Relaxed structures: Fm-3m Ir(110) on P42/mnm SnO2(110)

6 cells of Ir(110) on 3 of SnO2(110), with [1-1-1] along [1-10]; the film is strained by +2.4% and +1.2% in the plane and −0.7% along its normal. The learned potential PET-MAD placed the film on the substrate, for up to three pairs of terminations. DFT then relaxed up to 6 Å on each side of the interface, with the rest of the substrate held and the rest of the film rigid, and the same atoms of each slab alone.

The interface (Ir54O72Sn36), relaxed in r2SCAN+rVV10:
162
Lattice="0 6.7203 0 -9.6145 0 0 0 0 44.8" pbc="T T F"
O -6.411 0 6.626
O -3.206 0 6.626
O -0.001 0 6.626
O -8.012 2.111 7.799
O -4.807 2.111 7.799
O -1.602 2.111 7.799
O -8.013 4.6 7.797
O -4.808 4.6 7.797
O -1.603 4.6 7.797
Sn -8.012 6.716 7.791
Sn -4.808 6.716 7.791
Sn -1.603 6.716 7.791
Sn -6.411 3.356 8.062
Sn -3.206 3.356 8.062
Sn -0.001 3.356 8.062
O -9.613 6.716 9.239
O -6.408 6.716 9.239
O -3.203 6.716 9.239
O -6.41 3.359 10.055
O -3.205 3.359 10.055
O -0.001 3.359 10.055
O -8.012 1.313 11.332
O -4.807 1.313 11.332
O -1.602 1.313 11.332
O -8.012 5.403 11.333
O -4.807 5.403 11.333
O -1.603 5.403 11.333
Sn -6.41 6.718 11.286
Sn -3.205 6.718 11.286
Sn 0 6.718 11.286
Sn -8.012 3.358 11.375
Sn -4.808 3.358 11.375
Sn -1.603 3.358 11.375
O -6.41 3.36 12.631
O -3.205 3.36 12.631
O 0 3.36 12.631
O -6.41 0 13.379
O -3.205 0 13.379
O 0 0 13.379
Sn -8.012 0 14.685
Sn -4.807 0 14.685
Sn -1.602 0 14.685
O -8.012 2.054 14.685
O -4.807 2.054 14.685
O -1.602 2.054 14.685
Sn -6.41 3.36 14.685
Sn -3.205 3.36 14.685
Sn 0 3.36 14.685
O -8.012 4.666 14.685
O -4.807 4.666 14.685
O -1.602 4.666 14.685
O -6.41 0 15.992
O -3.205 0 15.992
O 0 0 15.992
O -6.41 3.36 16.74
O -3.205 3.36 16.74
O 0 3.36 16.74
Sn -6.41 0 18.046
Sn -3.205 0 18.046
Sn 0 0 18.046
O -8.012 1.306 18.046
O -4.807 1.306 18.046
O -1.602 1.306 18.046
Sn -8.012 3.36 18.046
Sn -4.807 3.36 18.046
Sn -1.602 3.36 18.046
O -8.012 5.414 18.046
O -4.807 5.414 18.046
O -1.602 5.414 18.046
O -6.41 3.36 19.352
O -3.205 3.36 19.352
O 0 3.36 19.352
O -6.41 0 20.1
O -3.205 0 20.1
O 0 0 20.1
Sn -1.577 0.003 21.4
O -8.011 2.056 21.409
O -4.807 2.058 21.406
O -1.604 2.059 21.391
Sn -6.407 3.362 21.37
Sn -3.205 3.361 21.38
Sn -0.002 3.359 21.37
O -8.013 4.666 21.41
O -4.807 4.663 21.392
O -1.602 4.664 21.406
Sn -4.833 6.719 21.4
Sn -8.012 0.001 21.499
O -3.205 0 22.648
O -0.018 0 22.797
O -6.391 6.718 22.797
O -6.402 3.37 23.404
O -3.205 3.363 23.43
O -0.008 3.357 23.404
Sn -3.205 0.002 24.633
O -1.673 1.363 24.715
Sn -4.821 3.319 24.684
Sn -8.012 3.362 24.651
Sn -1.588 3.406 24.685
O -4.737 5.362 24.715
O -8.014 1.32 24.816
O -4.739 1.293 24.761
O -8.01 5.406 24.816
O -1.67 5.432 24.761
Sn -0.016 0.038 24.983
Sn -6.393 6.688 24.983
O -6.432 3.216 25.982
O -9.592 3.509 25.982
O -3.205 3.363 26.07
Ir -0.788 0.028 27.611
Ir -7.134 2.233 27.64
Ir -8.89 4.496 27.64
Ir -5.622 6.701 27.611
Ir -2.429 2.216 27.679
Ir -3.981 4.514 27.678
Ir -8.013 0.005 28.806
Ir -3.205 0.005 28.852
Ir -9.606 2.23 28.901
Ir -4.806 2.236 28.917
Ir -6.419 4.5 28.901
Ir -1.605 4.494 28.917
Ir -2.404 2.236 30.245
Ir -7.202 2.254 30.225
Ir -8.823 4.476 30.224
Ir -4.006 4.494 30.245
Ir -5.62 0.004 30.265
Ir -0.791 0.006 30.265
Ir -8.013 0.005 31.587
Ir -3.205 0.005 31.593
Ir -9.604 2.247 31.609
Ir -4.806 2.248 31.616
Ir -6.421 4.483 31.609
Ir -1.605 4.483 31.616
Ir -5.609 0.005 32.938
Ir -0.802 0.005 32.938
Ir -7.211 2.245 32.938
Ir -2.404 2.245 32.938
Ir -8.814 4.485 32.938
Ir -4.006 4.485 32.938
Ir -8.013 0.005 34.252
Ir -3.206 0.005 34.252
Ir -4.809 2.245 34.252
Ir -0.001 2.245 34.252
Ir -6.411 4.485 34.252
Ir -1.604 4.485 34.252
Ir -5.608 0.005 35.617
Ir -0.801 0.005 35.617
Ir -7.21 2.245 35.617
Ir -2.403 2.245 35.617
Ir -8.813 4.485 35.617
Ir -4.006 4.485 35.617
Ir -8.012 0.004 37.02
Ir -3.205 0.004 37.02
Ir -4.807 2.244 37.02
Ir 0 2.244 37.02
Ir -6.41 4.484 37.02
Ir -1.603 4.484 37.02
Ir -5.607 0.003 38.178
Ir -0.8 0.003 38.178
Ir -7.209 2.243 38.178
Ir -2.402 2.243 38.178
Ir -8.812 4.483 38.178
Ir -4.005 4.483 38.178

The strained slab of Fm-3m Ir(110) alone (Ir54), relaxed in r2SCAN+rVV10:
54
Lattice="0 6.7203 0 -9.6145 0 0 0 0 24" pbc="T T F"
Ir -5.61 0.011 6.779
Ir -0.803 0.01 6.779
Ir -7.213 2.25 6.779
Ir -2.405 2.25 6.779
Ir -8.816 4.491 6.779
Ir -4.008 4.491 6.779
Ir -8.014 0.01 7.932
Ir -3.206 0.01 7.932
Ir -4.809 2.25 7.932
Ir -0.001 2.25 7.932
Ir -6.411 4.49 7.932
Ir -1.604 4.49 7.932
Ir -5.61 0.01 9.335
Ir -0.803 0.01 9.335
Ir -7.213 2.25 9.335
Ir -2.405 2.25 9.335
Ir -8.815 4.49 9.335
Ir -4.008 4.49 9.335
Ir -8.014 0.01 10.68
Ir -3.207 0.011 10.68
Ir -4.809 2.251 10.68
Ir -0.002 2.251 10.68
Ir -6.411 4.491 10.68
Ir -1.604 4.491 10.68
Ir -5.61 0.01 12.005
Ir -0.803 0.01 12.005
Ir -7.213 2.25 12.005
Ir -2.405 2.25 12.005
Ir -8.815 4.49 12.005
Ir -4.008 4.49 12.005
Ir -8.015 0.01 13.319
Ir -3.208 0.01 13.319
Ir -4.81 2.251 13.319
Ir -0.003 2.251 13.319
Ir -6.412 4.491 13.319
Ir -1.605 4.491 13.319
Ir -5.609 0.01 14.684
Ir -0.802 0.01 14.684
Ir -7.212 2.251 14.684
Ir -2.405 2.251 14.684
Ir -8.814 4.491 14.684
Ir -4.007 4.491 14.684
Ir -8.014 0.009 16.087
Ir -3.206 0.009 16.087
Ir -4.809 2.249 16.087
Ir -0.002 2.249 16.087
Ir -6.411 4.49 16.087
Ir -1.604 4.49 16.087
Ir -5.608 0.008 17.245
Ir -0.801 0.008 17.245
Ir -7.211 2.248 17.245
Ir -2.404 2.248 17.245
Ir -8.813 4.488 17.245
Ir -4.006 4.488 17.245
